Relaxed structures: SrSn0.75Ge0.25O3/LaAlO3 on NdGaO3(001)

Each layer is strained to the substrate's lattice, and an alloy is one ordered cell. In a superlattice, the layers' middles were held while the interfaces relaxed.

Bulk SrSn0.75Ge0.25O3, strained in its (001) plane, started from a⁻a⁻c⁺ tilts (SrSn0.75Ge0.25O3), relaxed in r2SCAN:
{"group": "P-1", "cell": {"a": 5.47, "b": 5.47, "c": 8.215, "alpha": 90.07, "beta": 90.08, "gamma": 90.0}, "sites": [["Ge", "1h", 0.5, 0.5, 0.5], ["O", "2i", 0.0015, 0.9727, 0.2526], ["O", "2i", 0.1877, 0.3129, 0.0141], ["O", "2i", 0.24, 0.2801, 0.4848], ["O", "2i", 0.2799, 0.7597, 0.5144], ["O", "2i", 0.3129, 0.8123, 0.9864], ["O", "2i", 0.4971, 0.4721, 0.7388], ["Sn", "1a", 0, 0, 0], ["Sn", "1b", 0, 0, 0.5], ["Sn", "1e", 0.5, 0.5, 0], ["Sr", "2i", 0.0107, 0.5009, 0.7393], ["Sr", "2i", 0.4907, 0.0013, 0.2605]]}

Bulk SrSn0.75Ge0.25O3, strained in its (001) plane, started from a⁻a⁻c⁻ tilts (SrSn0.75Ge0.25O3), relaxed in r2SCAN:
{"group": "P-1", "cell": {"a": 5.47, "b": 5.47, "c": 8.235, "alpha": 90.0, "beta": 90.0, "gamma": 90.0}, "sites": [["Ge", "1h", 0.5, 0.5, 0.5], ["O", "2i", 0, 0.9998, 0.2525], ["O", "2i", 0.186, 0.3146, 0.0001], ["O", "2i", 0.2235, 0.703, 0.5001], ["O", "2i", 0.297, 0.2235, 0.4999], ["O", "2i", 0.3146, 0.814, 0.9999], ["O", "2i", 0.5, 0.5002, 0.261], ["Sn", "1a", 0, 0, 0], ["Sn", "1b", 0, 0, 0.5], ["Sn", "1e", 0.5, 0.5, 0], ["Sr", "2i", 0, 0.5, 0.259], ["Sr", "2i", 0.5, 0, 0.741]]}

A superlattice of the two layers (11 Al, 3 Ge, 11 La, 72 O, 10 Sn and 13 Sr atoms), relaxed in r2SCAN:
120
Lattice="5.47 0 0 0 5.47 0 0.0002 -0.0015 47.2884" pbc="T T T"
O 3.952 1.128 0.045
O 4.352 3.954 0.041
O 0.182 0.008 1.84
La 0.005 2.713 1.857
O 2.55 2.732 1.885
La 2.711 5.458 1.858
O 4.172 1.439 3.592
O 4.028 4.17 3.587
Al 5.459 5.464 3.716
Al 2.745 2.73 3.753
O 1.44 1.295 3.869
O 1.297 4.028 3.865
O 5.247 0.003 5.593
La 0 2.717 5.599
O 2.957 2.741 5.602
La 2.737 5.452 5.599
O 1.367 1.368 7.3
O 1.368 4.103 7.3
Al 0 0 7.463
Al 2.735 2.735 7.463
O 4.102 1.367 7.626
O 4.103 4.102 7.626
O 0.236 0 9.329
La 2.733 0 9.329
La 0.002 2.735 9.329
O 2.499 2.735 9.329
O 4.102 1.367 11.031
O 4.103 4.102 11.031
Al 0 0 11.195
Al 2.735 2.735 11.195
O 1.367 1.368 11.358
O 1.368 4.103 11.358
La 2.737 0 13.06
O 5.234 0 13.06
O 2.971 2.735 13.06
La 5.468 2.735 13.06
O 1.353 1.382 14.764
O 1.378 4.116 14.771
Al 5.462 0.003 14.92
Al 2.742 2.736 14.921
O 4.086 1.354 15.069
O 4.111 4.095 15.071
O 0.201 0.009 16.777
La 2.731 0.008 16.798
La 0.01 2.742 16.77
O 2.537 2.73 16.778
O 4.145 1.419 18.541
O 4.078 4.127 18.513
Al 0.011 0.007 18.637
Al 2.714 2.741 18.642
O 1.309 4.053 18.745
O 1.371 1.365 18.75
La 5.439 2.754 20.394
Sr 2.732 0.017 20.456
O 5.341 5.444 20.542
O 2.897 2.749 20.553
O 1.006 1.734 22.479
Sn 2.743 2.735 22.631
O 1.718 4.45 22.577
Sn 5.463 5.468 22.593
O 3.744 1.01 22.701
O 4.484 3.723 22.66
O 0.067 0.017 24.677
Sr 0.008 2.719 24.739
O 2.675 2.726 24.756
Sr 2.73 5.454 24.751
O 1.621 1.22 26.746
O 4.238 1.61 26.692
Ge 2.731 2.727 26.723
O 1.226 3.844 26.736
O 3.857 4.23 26.686
Sn 0.003 5.464 26.712
O 2.757 2.737 28.674
Sr 5.465 2.726 28.695
Sr 2.74 5.459 28.697
O 5.451 5.465 28.744
Sn 0 -0.001 30.818
O 3.749 1.017 30.818
O 1.017 1.72 30.817
Sn 2.735 2.734 30.818
O 4.453 3.749 30.819
O 1.721 4.452 30.817
O 0.001 -0.001 32.897
Sr 2.735 -0.001 32.95
Sr 0 2.734 32.95
O 2.734 2.734 32.967
Sn 0 -0.001 34.935
O 1.625 1.222 34.936
O 4.247 1.624 34.934
Ge 2.735 2.734 34.935
O 1.223 3.845 34.936
O 3.846 4.246 34.934
Sr 2.735 -0.001 36.92
Sr 0 2.734 36.92
O 2.736 2.734 36.904
O 5.469 -0.001 36.974
O 1.016 1.728 39.038
Sn 2.733 2.741 39.046
O 1.723 4.459 39.038
Sn 0.002 0.005 39.062
O 3.752 1.025 39.059
O 4.45 3.756 39.059
O 0.037 0.005 41.141
Sr 2.73 0.017 41.186
O 2.693 2.738 41.189
Sr 0.006 2.751 41.186
O 4.252 1.638 43.114
Ge 2.742 2.745 43.123
O 3.84 4.259 43.115
Sn 5.465 0.01 43.2
O 1.625 1.236 43.203
O 1.229 3.854 43.204
O 2.83 2.738 45.078
Sr 2.74 0.013 45.156
Sr 0.001 2.749 45.157
O 5.373 5.467 45.236
O 1.099 1.549 47.136
Sn 2.73 2.74 47.108
O 1.548 4.379 47.136
Al 0.017 0.006 47.159
